Relaxed surfaces of KZrYO4 (Pmc21)

Miller indices refer to the conventional cell with roughly a = 3.4 Å, b = 11.8 Å, c = 10.2 Å. A slab's termination, or an adsorbate's site, needn't be the most stable one. Unless it was free, the lattice is the bulk crystal's, which may come from another functional.

A (010) slab (4 K, 16 O, 4 Y and 4 Zr atoms), relaxed in r2SCAN:
28
Lattice="3.3281 0 0 0 10.1875 0 0 0 26.5199" pbc="T T F"
O 1.664 5.226 7.897
O 0 7.917 8.398
K 1.664 2.584 8.663
Zr 0 5.892 8.846
Y 1.664 8.972 9.292
O 0 0.447 9.514
O 0 4.179 10.107
O 1.664 6.546 10.312
O 1.664 9.56 11.401
Y 1.664 4.515 11.54
Zr 0 0.734 11.581
O 1.664 2.105 11.834
K 0 7.65 12.225
O 0 5.133 12.95
O 0 0.04 13.569
K 0 2.556 14.295
O 1.664 7.199 14.686
Zr 0 5.828 14.939
Y 1.664 9.609 14.98
O 1.664 4.467 15.119
O 1.664 1.453 16.207
O 0 9.273 16.413
O 0 5.541 17.006
Y 1.664 3.878 17.228
Zr 0 0.799 17.674
K 1.664 7.678 17.857
O 0 2.823 18.122
O 1.664 0.132 18.623

A (122) slab (20 K, 80 O, 20 Y and 20 Zr atoms), relaxed in r2SCAN with the first 61 atoms held:
140
Lattice="12.1692 0 0 3.6408 13.0457 0 0 0 29.2601" pbc="T T F"
O 7.199 0.916 12.041
Y 12.412 2.274 12.053
Y 14.262 8.815 12.083
O 4.446 5.472 12.204
K 5.735 8.187 12.22
O 8.289 9.052 12.275
O 10.29 1.558 12.379
O 10.26 10.903 12.376
K 12.779 11.927 12.481
Zr 2.393 4.882 12.641
Zr 4.321 11.36 12.696
O 7.824 6.259 12.818
O 12.554 4.288 13.106
O 13.909 6.832 13.089
Y 6.357 4.586 13.167
Y 8.148 11.144 13.162
O 10.53 7.807 13.307
K 3.053 1.112 13.535
O 8.012 2.999 13.613
O 3.748 9.479 13.592
O 5.263 2.69 13.678
K 10 4.88 13.739
O 13.168 9.625 13.873
O 6.026 11.347 13.923
Zr 8.478 7.843 14.039
Zr 6.764 1.306 14.11
O 15.104 12.016 14.203
O 0.535 1.844 14.259
Y 10.592 1.084 14.572
Y 12.442 7.625 14.602
O 9.019 12.772 14.56
O 2.625 4.282 14.723
K 3.915 6.997 14.739
O 6.469 7.862 14.795
O 8.47 0.367 14.899
O 8.44 9.713 14.895
K 10.958 10.737 15
Zr 12.742 3.692 15.16
Zr 14.669 10.17 15.216
O 6.004 5.069 15.338
O 10.733 3.098 15.625
O 12.088 5.642 15.608
Y 4.537 3.396 15.686
Y 6.328 9.954 15.681
O 8.71 6.617 15.826
O 6.192 1.809 16.132
O 14.097 8.289 16.111
K 4.874 12.968 16.054
O 3.442 1.5 16.197
K 8.179 3.69 16.258
O 11.347 8.435 16.392
O 4.206 10.157 16.442
Zr 4.944 0.116 16.629
Zr 6.658 6.653 16.559
O 13.284 10.826 16.722
O 10.884 0.654 16.778
Y 10.621 6.435 17.121
O 7.199 11.582 17.079
Y 12.412 12.94 17.092
O 12.974 3.092 17.242
K 2.095 5.806 17.258
O 11.562 8.598 7.796
Y 10.336 6.911 8.276
K 13.851 7.203 8.278
K 6.626 3.893 8.363
O 8.955 5.16 8.593
O 14.105 9.984 8.58
O 11.705 5.398 8.652
O 5.146 11.717 8.756
O 4.072 4.578 8.962
Zr 12.191 10.002 9.092
K 10.649 0.098 9.434
O 2.873 1.419 9.408
Zr 10.422 3.827 9.372
O 11.969 11.958 9.512
O 9.135 2.268 9.601
Y 2.15 3.472 9.561
K 7.445 9.448 9.645
Y 3.853 10.151 9.587
O 10 10.136 9.822
O 12.166 2.835 9.856
O 6.2 6.653 9.946
Zr 6.056 12.706 10.19
Zr 4.284 6.079 10.254
O 9.682 7.405 10.261
O 3.58 8.027 10.313
O 2.196 5.484 10.643
Y 8.109 5.855 10.65
Y 10.137 12.176 10.631
O 12.311 8.947 10.884
K 4.88 2.264 11.031
O 7.083 3.874 11.113
O 7.931 12.354 11.067
O 9.873 4.309 11.19
O 5.507 10.618 11.175
K 11.906 6.155 11.311
O 14.946 10.848 11.326
Zr 10.241 9.004 11.541
Zr 8.565 2.464 11.608
O 1.096 0.181 11.675
O 2.389 3.043 11.707
O 4.575 6.679 17.261
O 6.573 8.506 17.396
O 10.267 12.138 17.402
K 9.128 9.531 17.583
Zr 10.931 2.504 17.729
Zr 12.812 9.113 17.758
O 4.236 3.815 17.878
O 8.821 1.953 17.968
O 10.214 4.464 18.12
Y 2.735 2.146 18.182
Y 4.493 8.933 18.301
O 6.82 5.599 18.421
O 4.456 0.68 18.553
O 12.407 7.024 18.698
O 9.508 7.257 18.832
Zr 4.748 5.576 18.889
O 14.509 8.912 18.902
Zr 6.823 11.945 19.071
O 1.864 0.457 19.166
O 12.656 12.547 19.199
O 11.41 9.577 19.271
O 5.454 10.522 19.392
K 15.321 12.25 19.355
Y 8.814 5.164 19.635
Y 10.54 11.786 19.623
O 10.878 1.967 19.701
O 2.882 5.251 19.775
Zr 8.815 1.514 19.935
O 8.416 11.107 19.947
O 4.603 7.34 19.951
Zr 11.155 7.582 20.201
K 7.23 8.63 20.225
Y 2.284 7.251 20.308
K 5.579 2.35 20.434
O 8.087 3.309 20.458
O 7.193 0.556 20.719
K 12.143 4.175 20.789
O 10.257 5.989 21.017
O 12.713 7.536 21.436

A (001) slab (16 K, 64 O, 16 Y and 16 Zr atoms), relaxed in r2SCAN with the first 64 atoms held:
112
Lattice="6.6562 0 0 0 11.7958 0 0 0 35.9928" pbc="T T F"
O 1.664 4.607 12.42
O 4.992 4.607 12.42
K 1.664 1.233 12.932
K 4.992 1.233 12.932
K 0 7.068 12.874
K 3.328 7.068 12.874
O 0 10.653 13.221
O 3.328 10.653 13.221
O 0 2.721 14.484
O 3.328 2.721 14.484
Y 1.664 4.217 14.704
Y 4.992 4.217 14.704
Y 1.664 10.144 14.669
Y 4.992 10.144 14.669
O 1.664 7.874 14.837
O 4.992 7.874 14.837
O 0 5.581 15.369
O 3.328 5.581 15.369
O 1.664 0.418 15.709
O 4.992 0.418 15.709
O 0 9.591 16.104
O 3.328 9.591 16.104
Zr 0 7.535 16.15
Zr 3.328 7.535 16.15
Zr 0 1.655 16.278
Zr 3.328 1.655 16.278
O 1.664 2.973 16.681
O 4.992 2.973 16.681
O 1.664 7.189 17.514
O 4.992 7.189 17.514
K 0 4.728 17.967
K 3.328 4.728 17.967
K 1.664 10.562 18.025
K 4.992 10.562 18.025
O 0 1.143 18.315
O 3.328 1.143 18.315
O 0 9.075 19.578
O 3.328 9.075 19.578
Y 1.664 1.651 19.762
Y 4.992 1.651 19.762
Y 1.664 7.578 19.798
Y 4.992 7.578 19.798
O 1.664 3.922 19.931
O 4.992 3.922 19.931
O 0 6.215 20.463
O 3.328 6.215 20.463
O 1.664 11.378 20.803
O 4.992 11.378 20.803
O 0 2.205 21.198
O 3.328 2.205 21.198
Zr 0 4.26 21.244
Zr 3.328 4.26 21.244
Zr 0 10.141 21.371
Zr 3.328 10.141 21.371
O 1.664 8.823 21.774
O 4.992 8.823 21.774
O 1.664 4.607 22.608
O 4.992 4.607 22.608
K 1.664 1.233 23.119
K 4.992 1.233 23.119
K 0 7.068 23.061
K 3.328 7.068 23.061
O 0 10.653 23.408
O 3.328 10.653 23.408
K 0.001 3.869 7.568
K 1.656 10.867 7.778
O 0.053 1.431 8.244
O 3.273 1.024 8.377
O 0.048 9.057 9.379
O 3.278 9.062 9.384
Y 4.978 1.524 9.512
Y 1.683 1.658 9.624
O 5.023 3.908 9.692
O 1.646 3.958 9.712
Y 4.993 7.658 9.768
Y 1.662 7.582 9.871
O 3.365 6.295 10.312
O 6.62 6.271 10.279
O 1.644 11.345 10.688
O 5.007 11.352 10.744
Zr 3.359 4.231 10.937
O 3.351 2.241 11.105
O 6.651 2.223 11.146
Zr 6.652 4.207 11.056
Zr 3.328 10.204 11.148
Zr 6.655 10.18 11.175
O 4.988 8.798 11.599
O 1.665 8.797 11.657
O 3.332 2.693 24.616
O 6.655 2.719 24.668
Y 5 10.024 24.781
Y 1.664 4.337 24.855
Y 4.994 4.342 24.859
O 4.969 7.822 24.934
Y 1.651 10.103 24.918
O 1.678 7.881 24.963
O 0.003 5.549 25.461
O 3.329 5.493 25.58
O 1.635 0.461 25.895
O 5.023 0.417 25.982
Zr 3.33 1.678 26.247
Zr 0.001 1.75 26.323
Zr 3.32 7.559 26.327
O 6.622 9.529 26.316
O 3.366 9.609 26.311
Zr 0.025 7.463 26.415
O 4.946 2.868 26.946
O 1.712 2.851 26.967
O 1.7 7.102 27.543
O 4.968 7.307 27.598
K 3.242 4.893 28.226
K 5.011 9.911 28.271

A (130) slab (20 K, 80 O, 20 Y and 20 Zr atoms), relaxed in r2SCAN:
140
Lattice="10.1875 0 0 0 15.454 0 0 0 30.4931" pbc="T T F"
O 9.851 8.672 7.901
K 7.384 10.433 8.699
K 7.91 2.343 9.069
Y 8.766 7.128 9.062
Zr 0.555 9.552 9.401
O 7.963 5.118 9.498
O 9.379 0.147 9.575
O 6.607 7.586 9.597
O 0.112 11.401 9.905
O 5.128 10.664 9.96
O 7.446 12.705 9.97
Y 9.448 13.503 10.026
O 0.195 2.861 10.097
Zr 6.057 5.552 10.231
O 0.297 6.29 10.225
O 4.487 13.614 10.196
Y 4.553 8.654 10.34
O 5.553 3.599 10.44
K 2.753 3.973 10.441
O 9.412 8.692 10.545
O 2.128 8.868 10.49
Zr 0.736 1.008 10.606
O 4.225 6.395 10.564
O 2.71 1.318 10.724
K 2.625 11.952 10.666
O 1.273 14.281 10.912
Zr 5.783 12.359 11.015
Y 9.46 4.472 11.166
Y 4.046 15.239 11.506
Zr 0.676 7.49 11.848
K 7.626 0.101 11.941
O 7.961 3.046 12.157
O 6.405 5.574 12.153
K 7.581 8.008 12.231
O 9.238 13.365 12.195
O 4.971 8.562 12.432
O 7.23 10.799 12.434
Zr 5.916 3.3 12.466
Y 9.4 11.155 12.495
O 5.72 13.86 12.522
O 0.164 0.741 12.552
O 4.474 11.42 12.696
O 9.576 6.244 12.762
O 5.352 1.363 12.875
O 0.618 3.853 12.896
Y 4.285 6.443 12.86
Zr 0.859 14.151 12.931
O 0.04 9.086 13.009
O 4.161 4.226 13.121
O 2.066 6.74 13.172
O 1.225 12.111 13.324
O 2.864 14.642 13.269
K 2.539 9.787 13.408
K 2.546 2.073 13.498
Zr 5.76 10.186 13.678
Y 9.333 2.361 13.818
Y 4.354 13.171 14.124
Zr 0.682 5.322 14.304
K 7.666 13.423 14.433
K 7.594 5.713 14.537
O 6.332 3.298 14.593
O 7.936 0.844 14.738
O 9.235 11.236 14.718
O 7.179 8.718 14.846
Zr 5.92 1.234 15.038
O 4.999 6.406 14.983
O 0.254 14.038 15
Y 9.461 9.036 15.123
O 5.723 11.641 15.094
O 4.45 9.233 15.207
O 9.544 4.07 15.286
O 0.629 1.662 15.399
Y 4.367 4.267 15.371
O 10.093 6.898 15.51
Zr 0.826 12.07 15.455
O 5.348 14.72 15.494
O 2.085 4.586 15.647
O 4.141 2.068 15.775
O 2.842 12.46 15.755
O 1.238 10.006 15.9
K 2.5 7.591 15.956
K 2.572 15.334 16.06
Zr 5.775 7.982 16.189
Y 9.447 0.132 16.369
Y 4.24 10.942 16.675
Zr 0.667 3.118 16.815
K 7.64 11.231 16.995
K 7.633 3.517 17.085
O 6.319 1.193 17.169
O 7.958 14.116 17.224
O 7.16 6.564 17.321
O 9.255 9.077 17.372
O 5.134 4.218 17.485
Y 9.379 6.861 17.633
O 5.711 9.451 17.597
O 0.258 11.941 17.618
Zr 5.953 14.607 17.562
O 4.482 7.059 17.732
O 9.567 1.884 17.797
O 5.257 12.562 17.941
Y 4.306 2.148 17.998
Zr 0.822 10.004 18.027
O 0.626 14.898 17.971
O 2.137 2.505 18.059
O 10.065 4.742 18.061
K 2.488 5.296 18.262
O 1.312 7.73 18.34
O 2.868 10.257 18.336
O 4.145 15.393 18.298
Zr 5.769 5.814 18.645
K 2.532 13.203 18.552
Y 9.14 13.519 18.987
Y 4.367 8.832 19.327
Zr 0.69 0.945 19.478
O 6.367 14.477 19.581
K 7.719 1.352 19.827
O 7.803 11.986 19.769
O 4.318 4.612 19.948
O 9.319 6.909 19.929
Zr 5.83 12.296 19.887
O 7.222 4.436 20.003
K 7.847 9.331 20.052
O 0.459 9.705 20.053
Y 9.647 4.65 20.153
O 5.391 7.014 20.268
Zr 0.964 7.752 20.262
O 9.581 15.144 20.297
O 5.289 10.443 20.397
O 2.352 0.599 20.523
O 0.034 2.64 20.533
Y 4.354 15.255 20.467
O 5.206 1.903 20.588
O 1.513 5.718 20.896
O 4.285 13.156 20.919
O 2.869 8.185 20.995
Zr 5.649 3.751 21.092
Y 3.672 6.175 21.431
K 2.816 10.961 21.424
K 2.291 2.871 21.794
O 4.757 4.632 22.592

A (123) slab (20 K, 80 O, 20 Y and 20 Zr atoms), relaxed in r2SCAN with the first 56 atoms held:
140
Lattice="13.5442 0 0 -4.9068 13.3939 0 0 0 27.4555" pbc="T T F"
Zr 10.468 0.736 11.548
O 2.598 2.67 11.595
Zr 4.927 7.64 11.593
O 5.413 2.056 11.695
K 2.482 5.361 11.724
Zr -1.83 7.548 11.682
O 9.819 8.526 11.954
O 4.404 9.687 11.97
O 7.903 3.642 12.189
O 6.717 8.33 12.332
O 8.502 0.95 12.419
O 1.589 9.492 12.56
O 10.727 2.504 12.744
Y -0.416 10.504 12.721
Y 6.381 10.54 12.709
K -4.65 12.781 12.66
Y -1.015 3.956 12.841
O 11.268 5.835 12.814
K 8.381 6.238 12.84
O 0.285 2.099 12.878
Y 5.782 3.938 12.875
O -2.537 11.134 13.121
O 6.007 12.744 13.062
O 3.808 7.432 13.452
O -1.5 8.603 13.539
O 3.194 0.852 13.589
K 6.156 0.352 13.701
Zr 2.075 2.72 13.676
Zr 8.832 2.618 13.752
O 0.962 4.552 13.799
Zr 3.291 9.521 13.798
O 3.777 3.938 13.9
K 0.846 7.243 13.928
Zr 10.078 9.43 13.887
O 8.184 10.408 14.158
O 2.769 11.569 14.175
O 6.268 5.524 14.394
O 5.082 10.212 14.537
O 6.866 2.832 14.624
O -0.046 11.373 14.765
K 12.165 1.269 14.864
O 9.091 4.385 14.948
Y -2.052 12.385 14.926
Y 4.746 12.421 14.914
Y 10.894 5.837 15.046
O 9.633 7.717 15.018
K 6.745 8.12 15.044
O -1.351 3.981 15.083
Y 4.147 5.82 15.08
O 9.278 1.232 15.266
O -4.173 13.016 15.326
O 2.172 9.314 15.656
O -3.136 10.485 15.744
O 1.559 2.734 15.793
K 4.52 2.234 15.905
Zr 0.439 4.602 15.881
K 12.969 0.977 6.864
O 6.167 12.772 7.777
O 4.843 5.735 8.107
K -1.156 9.051 8.147
O 1.292 1.757 8.403
O -1.029 11.675 8.352
O 9.032 12.173 8.437
Y 2.878 6.51 8.501
Y 9.207 0.105 8.644
O 0.815 7.404 8.641
Y -2.598 13.304 8.627
K 3.927 3.2 8.742
O 7.108 0.137 9.233
O 1.779 4.925 9.235
O 6.772 3.729 9.311
K 4.44 9.99 9.269
Zr 7.32 12.311 9.379
O 4.233 0.743 9.467
Zr 6.337 5.638 9.454
O 1.661 10.645 9.493
Zr 0.49 12.317 9.451
Zr -0.083 5.776 9.722
O 8.169 6.427 9.763
O -1.927 6.66 9.803
O 5.924 7.912 9.812
O 9.543 1.742 9.879
K 9.943 4.49 10.265
O 3.206 7.6 10.309
O 5.153 12.459 10.285
O 12.374 0.588 10.516
Y 0.678 2.118 10.487
Y 7.927 8.419 10.532
Y 1.284 8.75 10.494
K -3.039 10.824 10.534
Y 7.338 2.1 10.6
O -0.609 3.978 10.576
O 7.516 10.66 10.594
O 1.917 0.128 10.738
O -0.899 9.255 10.875
O 5.38 5.603 11.303
O 0.235 6.75 11.401
O -0.044 12.38 11.443
Zr 3.712 0.92 11.492
K 2.878 11.898 11.597
O -0.683 6.53 15.876
Zr 7.3 4.5 15.956
Zr 1.675 11.368 16.035
O 2.137 5.851 16.107
Zr 8.5 11.179 16.155
O 6.107 0.143 16.33
K -0.761 9.263 16.278
O 6.587 12.278 16.292
O 4.643 7.402 16.523
O 3.479 12.039 16.745
O 5.212 4.553 16.926
Y 1.251 0.86 17.04
O -1.766 13.128 16.998
O 7.96 9.54 17.118
O 10.531 5.841 17.194
O 7.398 6.265 17.17
Y 9.243 7.666 17.249
Y 2.434 7.617 17.339
K 5.2 9.96 17.289
Y 8.19 0.842 17.351
O 7.621 3.059 17.397
O 12.71 1.513 17.454
K 10.742 3.315 17.551
O 0.512 11.356 17.74
O -0.154 4.745 17.845
Zr -1.11 6.611 17.863
O 8.769 12.353 17.992
Zr 6.895 13.327 17.97
Zr 0.124 13.354 17.979
Zr 5.427 6.167 18.148
O 0.483 7.707 18.213
O -2.438 8.195 18.212
O 4.148 1.85 18.447
O 10.065 0.629 18.495
K -2.452 10.741 18.597
Y 5.946 2.988 18.822
O 6.614 0.812 18.936
O 3.66 6.746 18.88
K 2.387 4.436 18.983
O 5.829 4.93 19.632

A (011) slab (8 K, 32 O, 8 Y and 8 Zr atoms), relaxed in r2SCAN with the first 28 atoms held:
56
Lattice="3.3281 0 0 0 15.5861 0 0 0 31.5524" pbc="T T F"
Y 1.664 13.815 11.977
O 1.664 5.887 12.317
K 0 10.314 12.629
O 0 2.727 12.91
Zr 0 7.001 13.089
O 0 14.335 13.425
O 1.664 12.208 13.589
Y 1.664 4.058 13.673
O 1.664 8.155 13.895
K 1.664 0.74 14.244
O 0 5.416 14.398
Zr 0 12.809 14.804
O 0 10.819 15.49
O 1.664 3.173 15.814
Y 1.664 9.353 15.878
O 1.664 13.439 16.062
O 0 0.628 16.391
K 1.664 5.936 16.487
O 0 8.077 16.689
Zr 0 2.608 17.052
Y 1.664 15.226 17.536
K 0 11.872 18.014
O 1.664 1.874 18.219
O 1.664 9.703 18.187
O 0 4.327 18.259
Zr 0 8.442 18.744
O 0 14.629 18.931
O 1.664 7.135 19.122
O 0 4.114 7.982
Y 1.664 2.893 8.291
O 1.664 12.308 8.306
K 1.664 14.855 8.75
O 0 9.634 8.775
O 0 1.35 8.972
Zr 0 11.669 9.272
Y 1.664 8.871 9.923
K 0 5.275 10.248
O 1.664 3.065 10.514
O 1.664 10.872 10.636
O 0 13.365 10.554
Zr 0 1.756 11.016
O 0 7.953 11.215
O 1.664 0.49 11.433
Y 1.664 4.875 19.605
O 1.664 12.499 19.881
K 0 1.335 20.477
O 0 9.265 20.698
Zr 0 13.713 20.802
O 0 5.614 21.068
Y 1.664 10.844 21.138
O 1.664 3.362 21.402
O 1.664 14.754 21.413
K 1.664 7.487 21.95
O 0 11.954 21.988
Zr 0 4.32 22.507
O 1.664 4.974 23.486

A (123) slab (20 K, 80 O, 20 Y and 20 Zr atoms), relaxed in r2SCAN with the first 58 atoms held:
140
Lattice="13.5442 0 0 -4.9068 13.3939 0 0 0 28.7282" pbc="T T F"
O 10.914 7.099 12.13
O 2.37 5.489 12.189
O 8.714 1.787 12.52
O 3.407 2.958 12.607
O 3.194 8.601 12.657
Zr 2.075 10.469 12.744
K 6.156 8.101 12.769
Zr 8.832 10.367 12.82
Zr 8.198 3.876 12.866
O 0.962 12.3 12.867
K 5.753 1.598 12.996
Zr 1.441 3.785 12.955
O 3.777 11.687 12.968
O -0.454 4.763 13.226
O 7.675 5.924 13.243
O 6.268 13.272 13.462
O 9.988 4.567 13.605
O 6.866 10.58 13.692
O 4.86 5.728 13.833
K -1.379 9.018 13.932
Y 2.855 6.74 13.994
Y 9.653 6.776 13.982
O 9.091 12.134 14.016
Y 2.256 0.192 14.114
Y 9.053 0.175 14.148
O 0.995 2.072 14.086
K 11.652 2.475 14.113
O -1.351 11.73 14.151
O 9.278 8.98 14.334
O 0.734 7.371 14.394
O 7.079 3.669 14.724
O 1.771 4.839 14.812
O 1.559 10.483 14.861
Zr 0.439 12.351 14.949
K 4.52 9.983 14.974
Zr 7.196 12.248 15.025
O 4.233 0.788 15.072
Zr 6.563 5.758 15.07
O 7.048 0.175 15.172
K 4.117 3.48 15.201
Zr -0.195 5.666 15.16
O -2.089 6.645 15.431
O 6.04 7.805 15.447
O 9.539 1.76 15.667
O 8.353 6.448 15.809
O 5.231 12.462 15.896
O 3.225 7.61 16.038
K -3.015 10.9 16.137
O 12.362 0.622 16.221
Y 1.22 8.622 16.198
Y 8.017 8.658 16.186
Y 0.621 2.074 16.319
O -0.64 3.954 16.291
K 10.017 4.356 16.317
O 1.92 0.218 16.355
Y 7.418 2.056 16.352
O 7.642 10.862 16.539
O -0.901 9.253 16.598
O 5.829 1.048 7.961
Zr 4.478 0.035 8.856
O 2.704 0.838 9.001
O 9.445 9.003 9.134
K 3.156 12.7 9.256
O 8.297 1.992 9.424
K 2.203 5.287 9.36
O -0.403 11.513 9.528
Y 6.238 2.525 9.628
O 2.178 7.948 9.568
K -3.479 12.001 9.571
Y 0.645 9.548 9.819
O 4.134 3.489 9.945
O -1.154 8.318 9.851
Y 7.546 9.602 9.94
K 7.654 6.108 10.477
O 5.423 9.746 10.492
O 5.342 13.38 10.548
O 5.027 0.903 10.551
O 4.836 6.816 10.724
Zr 3.73 8.513 10.672
Zr -2.893 8.575 10.683
O 2.56 10.389 10.686
Zr 9.738 1.911 10.774
Zr 2.954 1.983 10.803
O 1.226 2.928 11.055
O 9.25 4.191 11.107
O 7.923 11.325 11.089
O 11.527 2.747 11.161
O 6.524 3.766 11.547
K 13.146 0.788 11.628
O 8.425 8.665 11.606
O -2.82 10.316 11.736
Y 4.549 4.84 11.771
K 0.253 7.062 11.824
O 2.609 0.148 11.855
Y 11.236 4.749 11.855
O 0.269 9.801 11.95
Y 5.712 11.724 11.878
Y -0.923 11.765 11.917
O 5.462 5.584 17.019
O 0.201 6.688 16.975
O -0.199 12.272 17.034
K 2.669 11.965 17.149
Zr 3.736 0.768 17.215
Zr 10.571 0.825 17.234
O 2.607 2.752 17.208
Zr 4.921 7.594 17.292
O 5.413 2.039 17.431
O 9.839 8.412 17.371
K 2.473 5.488 17.521
Zr -1.909 7.551 17.498
O 4.297 9.858 17.521
O 7.882 3.615 17.783
O 6.647 8.455 18.016
O 8.515 0.81 18.212
Y 6.193 10.629 18.213
O 1.516 9.395 18.258
O 10.663 2.558 18.425
O 11.266 5.781 18.449
Y -0.368 10.318 18.402
O 0.229 2.042 18.479
Y -1.016 3.993 18.483
Y 5.722 3.869 18.617
K -4.582 12.965 18.619
K 8.593 6.417 18.682
O 6.026 12.801 18.689
O 3.785 7.625 19.011
O 2.983 0.78 19.111
Zr 2.125 2.779 19.153
O -1.285 8.634 19.174
Zr 3.348 9.619 19.273
Zr 8.705 2.475 19.428
O 0.923 4.401 19.448
O 3.879 3.545 19.722
K 0.671 6.98 19.796
O 2.495 11.455 19.758
Y 4.24 12.699 20.046
O 5.002 10.515 20.072
O 7.009 3.174 20.21
K 5.186 1.39 20.787
O 9.087 1.22 20.903

A (121) slab (16 K, 64 O, 16 Y and 16 Zr atoms), relaxed in r2SCAN with the first 42 atoms held:
112
Lattice="10.7173 0 0 2.067 13.3856 0 0 0 26.4757" pbc="T T F"
O 3.498 6.002 11.15
K 9.287 6.042 11.331
O 7.547 3.937 11.543
Y 5.668 5.324 11.591
Y 6.668 12.047 11.595
Y 10.477 2.32 11.762
Y 11.544 9.033 11.785
Zr 1.684 5.149 12.007
Zr 2.839 11.808 12.034
Zr 6.647 2.087 12.204
O 4.942 3.29 12.217
Zr 7.56 8.783 12.161
O 8.584 1.336 12.519
K 2.95 1.459 12.483
O 11.659 6.986 12.717
K 9.859 11.923 12.711
O 4.775 11.96 12.833
O 5.591 0.332 12.858
O 10.637 4.296 12.881
O 2.705 9.84 12.915
O 7.516 10.601 13.12
O 5.795 8.527 13.356
O 0.607 1.849 13.81
O 5.784 5.68 13.811
K 3.412 7.357 13.831
O 8.34 7.53 13.764
O 10.818 9.636 13.826
O 2.464 4.507 13.938
O 12.5 12.234 13.857
K 8.254 4.547 14.119
O 6.514 2.441 14.331
Y 4.635 3.828 14.379
Y 5.635 10.552 14.383
Y 9.443 0.825 14.55
Y 10.51 7.538 14.573
Zr 0.651 3.654 14.795
Zr 1.805 10.313 14.821
Zr 6.526 7.288 14.949
Zr 5.614 0.591 14.992
O 3.909 1.794 15.005
O 9.617 13.227 15.307
K 3.984 13.349 15.271
O 7.666 11.538 7.929
K 5.498 10.093 8.029
O 2.395 5.189 8.089
O 2.475 12.52 8.158
K 10.29 7.482 8.271
O 7.876 8.585 8.322
O 1.757 1.869 8.569
O 10.447 10.293 8.576
O 8.477 5.349 8.696
O 4.606 7.454 8.677
Y 6.733 6.838 8.841
Y 5.655 0.002 8.873
Y 0.883 3.837 8.991
Y 1.788 10.629 9.034
Zr 8.57 10.24 9.231
Zr 1.685 0.054 9.321
Zr 2.873 6.655 9.299
K 4.001 3.052 9.456
O 5.96 4.742 9.466
Zr 7.744 3.707 9.555
O 9.651 2.889 9.744
O 1.969 8.481 9.696
O 3.769 0.019 9.847
K 8.895 0.086 9.774
O 6.687 1.844 9.916
O 0.914 5.764 10.204
O 3.734 11.327 10.224
O 8.567 12.218 10.358
O 6.809 10.036 10.618
O 1.673 3.336 11.016
O 6.834 7.116 11.013
K 4.469 8.902 11.029
O 11.846 11.164 11.036
O 0.684 0.364 11.093
O 9.365 8.972 11.143
O 10.556 5.447 15.514
K 8.824 10.352 15.495
O 9.533 2.812 15.632
O 3.727 10.383 15.614
O 6.587 12.24 15.587
O 1.683 8.298 15.662
O 6.415 9.013 15.946
O 4.695 6.882 16.093
O 10.299 0.292 16.524
O 7.295 5.985 16.603
O 9.699 8.11 16.58
O 1.409 2.84 16.695
O 11.389 10.715 16.671
O 5.49 0.968 17.037
Y 3.537 2.12 17.169
Y 10.371 12.708 17.308
Zr 10.135 2.218 17.444
Y 9.575 5.962 17.361
Y 4.508 9.034 17.356
Zr 5.5 5.876 17.542
Zr 11.637 8.669 17.471
Zr 6.641 12.355 17.648
O 4.55 4.063 17.669
O 8.502 11.764 18.087
O 3.09 0.298 18.157
O 5.599 10.751 18.159
O 9.824 3.999 18.335
O 2.598 9.224 18.341
K 3.089 11.917 18.32
O 8.775 1.134 18.462
O 11.166 6.975 18.46
K 7.73 9.121 18.473
K 6.819 2.59 18.716
O 5.437 7.352 18.734
K 1.798 4.914 18.763
